Relaxed crystal structures

TiTc5 (P-62m), relaxed in r2SCAN:
{"group": "P-62m", "cell": {"a": 4.739, "c": 4.471}, "sites": [["Ti", "1a", 0, 0, 0], ["Tc", "2c", "1/3", "2/3", 0], ["Tc", "3g", 0.3307, 0, 0.5]]}

Ti4Tc (I4/m), relaxed in r2SCAN:
{"group": "I4/m", "cell": {"a": 7.237, "c": 3.12}, "sites": [["Tc", "2a", 0, 0, 0], ["Ti", "8h", 0.2215, 0.4118, 0]]}

Ti3Nb2Tc (Cmmm), relaxed in r2SCAN:
{"group": "Cmmm", "cell": {"a": 13.113, "b": 3.225, "c": 4.732}, "sites": [["Tc", "2a", 0, 0, 0], ["Ti", "2c", 0.5, 0, 0.5], ["Ti", "4g", 0.3488, 0, 0], ["Nb", "4h", 0.1714, 0, 0.5]]}

Ti4NbTc (C2/m), relaxed in PBEsol:
{"group": "C2/m", "cell": {"a": 10.01, "b": 3.102, "c": 6.593, "beta": 109.52}, "sites": [["Tc", "2a", 0, 0, 0], ["Nb", "2c", 0, 0, 0.5], ["Ti", "4i", 0.662, 0, 0.3128], ["Ti", "4i", 0.6516, 0, 0.8485]]}

Ti2Nb3Tc (P4/mmm), relaxed in r2SCAN:
{"group": "P4/mmm", "cell": {"a": 3.204, "c": 9.814}, "sites": [["Tc", "1a", 0, 0, 0], ["Ti", "2h", 0.5, 0.5, 0.148], ["Nb", "2g", 0, 0, 0.3346], ["Nb", "1d", 0.5, 0.5, 0.5]]}

Sc2TiTc3 (P-3m1), relaxed in PBEsol:
{"group": "P-3m1", "cell": {"a": 4.448, "c": 5.494}, "sites": [["Ti", "1a", 0, 0, 0], ["Tc", "1b", 0, 0, 0.5], ["Tc", "2d", "1/3", "2/3", 0.1432], ["Sc", "2d", "1/3", "2/3", 0.6592]]}

Ti4NbTc (C2/m), relaxed in r2SCAN:
{"group": "C2/m", "cell": {"a": 10.107, "b": 3.119, "c": 6.721, "beta": 109.74}, "sites": [["Tc", "2a", 0, 0, 0], ["Nb", "2c", 0, 0, 0.5], ["Ti", "4i", 0.6638, 0, 0.3117], ["Ti", "4i", 0.6493, 0, 0.8518]]}

TiNb4In (Cmmm), relaxed in PBEsol:
{"group": "Cmmm", "cell": {"a": 13.879, "b": 3.396, "c": 4.535}, "sites": [["In", "2a", 0, 0, 0], ["Ti", "2c", 0.5, 0, 0.5], ["Nb", "4g", 0.3306, 0, 0], ["Nb", "4h", 0.1672, 0, 0.5]]}

Ti2Nb2Tc (C2/m), relaxed in PBEsol:
{"group": "I2/m", "cell": {"a": 7.083, "b": 3.129, "c": 7.305, "beta": 90.68}, "sites": [["Tc", "2a", 0, 0, 0], ["Ti", "4i", 0.2122, 0, 0.4093], ["Nb", "4i", 0.5933, 0, 0.2123]]}

Ti4Tc (Cmcm), relaxed in r2SCAN:
{"group": "Cmcm", "cell": {"a": 3.128, "b": 23.09, "c": 4.527}, "sites": [["Tc", "4c", 0, 0.1526, 0.25], ["Ti", "4c", 0, 0.3491, 0.25], ["Ti", "4c", 0, 0.5656, 0.25], ["Ti", "4c", 0, 0.7394, 0.25], ["Ti", "4c", 0, 0.9579, 0.25]]}

Ti4Tc (Pmmn), relaxed in r2SCAN:
{"group": "Pmmn", "origin": 2, "cell": {"a": 4.52, "b": 3.131, "c": 23.108}, "sites": [["Tc", "2a", 0.25, 0.25, 0.7062], ["Tc", "2a", 0.25, 0.25, 0.0983], ["Ti", "2a", 0.25, 0.25, 0.9019], ["Ti", "2a", 0.25, 0.25, 0.2954], ["Ti", "2a", 0.25, 0.25, 0.5126], ["Ti", "2b", 0.25, 0.75, 0.7931], ["Ti", "2b", 0.25, 0.75, 0.011], ["Ti", "2b", 0.25, 0.75, 0.1855], ["Ti", "2b", 0.25, 0.75, 0.4055], ["Ti", "2b", 0.25, 0.75, 0.6198]]}
